Relaxed structures from a DFT study of the reaction Al (adatom) + Ga (top layer) → Al (top layer) + Ga (adatom) (an adatom's exchange into the top layer) on clean GaN(10-10)

They can include metastable forms and reference structures, such as a clean host or a free molecule. Learned potentials proposed many of the starting structures, and made any amorphous part.

A slab (AlGa48H16N48, net moment 1 μB), relaxed in r2SCAN+rVV10 with the first 48 atoms held:
113
Lattice="12.7076 0 0 0 10.3482 0 0 0 22.5" pbc="T T F"
H 0 4.658 6
H 3.177 4.658 6
H 6.354 4.658 6
H 9.531 4.658 6
H 0 9.832 6
H 3.177 9.832 6
H 6.354 9.832 6
H 9.531 9.832 6
H 0 2.281 6.529
H 3.177 2.281 6.529
H 6.354 2.281 6.529
H 9.531 2.281 6.529
H 0 7.455 6.529
H 3.177 7.455 6.529
H 6.354 7.455 6.529
H 9.531 7.455 6.529
Ga 0 0 7.483
Ga 3.177 0 7.483
Ga 6.354 0 7.483
Ga 9.531 0 7.483
N 0 1.949 7.483
N 3.177 1.949 7.483
N 6.354 1.949 7.483
N 9.531 1.949 7.483
Ga 0 5.174 7.483
Ga 3.177 5.174 7.483
Ga 6.354 5.174 7.483
Ga 9.531 5.174 7.483
N 0 7.123 7.483
N 3.177 7.123 7.483
N 6.354 7.123 7.483
N 9.531 7.123 7.483
Ga 1.589 2.587 8.4
Ga 4.765 2.587 8.4
Ga 7.942 2.587 8.4
Ga 11.119 2.587 8.4
N 1.589 4.536 8.4
N 4.765 4.536 8.4
N 7.942 4.536 8.4
N 11.119 4.536 8.4
Ga 1.589 7.761 8.4
Ga 4.765 7.761 8.4
Ga 7.942 7.761 8.4
Ga 11.119 7.761 8.4
N 1.589 9.71 8.4
N 4.765 9.71 8.4
N 7.942 9.71 8.4
N 11.119 9.71 8.4
N 1.599 1.928 10.223
N 4.765 1.926 10.216
N 7.932 1.928 10.223
N 11.119 1.923 10.222
Ga 1.59 5.126 10.247
Ga 4.765 5.126 10.245
Ga 7.941 5.126 10.247
Ga 11.119 5.13 10.246
N 1.588 7.096 10.222
N 4.765 7.094 10.216
N 7.943 7.096 10.222
N 11.119 7.098 10.222
Ga 1.586 10.317 10.241
Ga 4.765 10.321 10.23
Ga 7.945 10.317 10.241
Ga 11.119 10.309 10.25
Ga 0.005 2.582 11.109
Ga 3.199 2.595 11.142
Ga 6.332 2.595 11.142
Ga 9.526 2.582 11.109
Ga 3.178 7.743 11.102
Ga 6.353 7.743 11.102
Ga 0 7.762 11.107
Ga 9.53 7.762 11.107
N -0.001 4.52 11.161
N 3.179 4.531 11.162
N 6.352 4.532 11.162
N 9.531 4.52 11.161
N 0.005 9.698 11.17
N 3.187 9.683 11.153
N 6.344 9.683 11.153
N 9.526 9.698 11.17
N 3.184 1.906 12.986
N 6.346 1.906 12.986
N 9.533 1.903 13.003
N 12.706 1.904 13.003
N 0.006 7.078 12.997
N 3.215 7.093 13.013
N 6.316 7.093 13.013
N 9.525 7.078 12.997
Ga 3.145 10.327 13.014
Ga 6.386 10.327 13.014
Ga 0.005 5.127 13.083
Ga 3.206 5.102 13.094
Ga 6.325 5.102 13.094
Ga 9.526 5.127 13.083
Ga 0.001 10.308 13.099
Ga 9.53 10.308 13.099
Ga 1.603 2.721 13.626
Ga 7.928 2.721 13.626
Ga 11.119 2.729 13.637
Ga 1.6 7.888 13.628
Al 4.765 7.855 13.612
Ga 7.931 7.888 13.628
Ga 11.119 7.891 13.636
N 1.593 4.515 13.88
N 4.765 4.481 13.902
N 7.937 4.515 13.88
N 11.119 4.521 13.887
N 4.765 9.642 13.909
N 1.606 9.684 13.896
N 7.925 9.684 13.896
N 11.119 9.682 13.897
Ga 4.765 2.617 14.005
Ga 4.766 0.395 15.628
